Relaxed crystal structures

CaPbF6 (Fm-3m), relaxed in r2SCAN+rVV10:
{"group": "Fm-3m", "cell": {"a": 8.595}, "sites": [["Pb", "4a", 0, 0, 0], ["Ca", "4b", 0.5, 0.5, 0.5], ["F", "24e", 0.2401, 0, 0]]}

Cs2SnF6 (P-3m1), relaxed in r2SCAN+rVV10:
{"group": "P-3m1", "cell": {"a": 6.266, "c": 4.91}, "sites": [["Sn", "1a", 0, 0, 0], ["Cs", "2d", "1/3", "2/3", 0.701], ["F", "6i", 0.1518, 0.8482, 0.2223]]}

ZrSnF6 (Fm-3m), relaxed in r2SCAN+rVV10:
{"group": "Fm-3m", "cell": {"a": 8.801}, "sites": [["Zr", "4a", 0, 0, 0], ["Sn", "4b", 0.5, 0.5, 0.5], ["F", "24e", 0.2289, 0, 0]]}

CsSnF5 (P4/mmm), relaxed in r2SCAN+rVV10:
{"group": "P4/mmm", "cell": {"a": 5.897, "c": 4.118}, "sites": [["Sn", "1a", 0, 0, 0], ["Cs", "1d", 0.5, 0.5, 0.5], ["F", "1b", 0, 0, 0.5], ["F", "4j", 0.2324, 0.2324, 0]]}
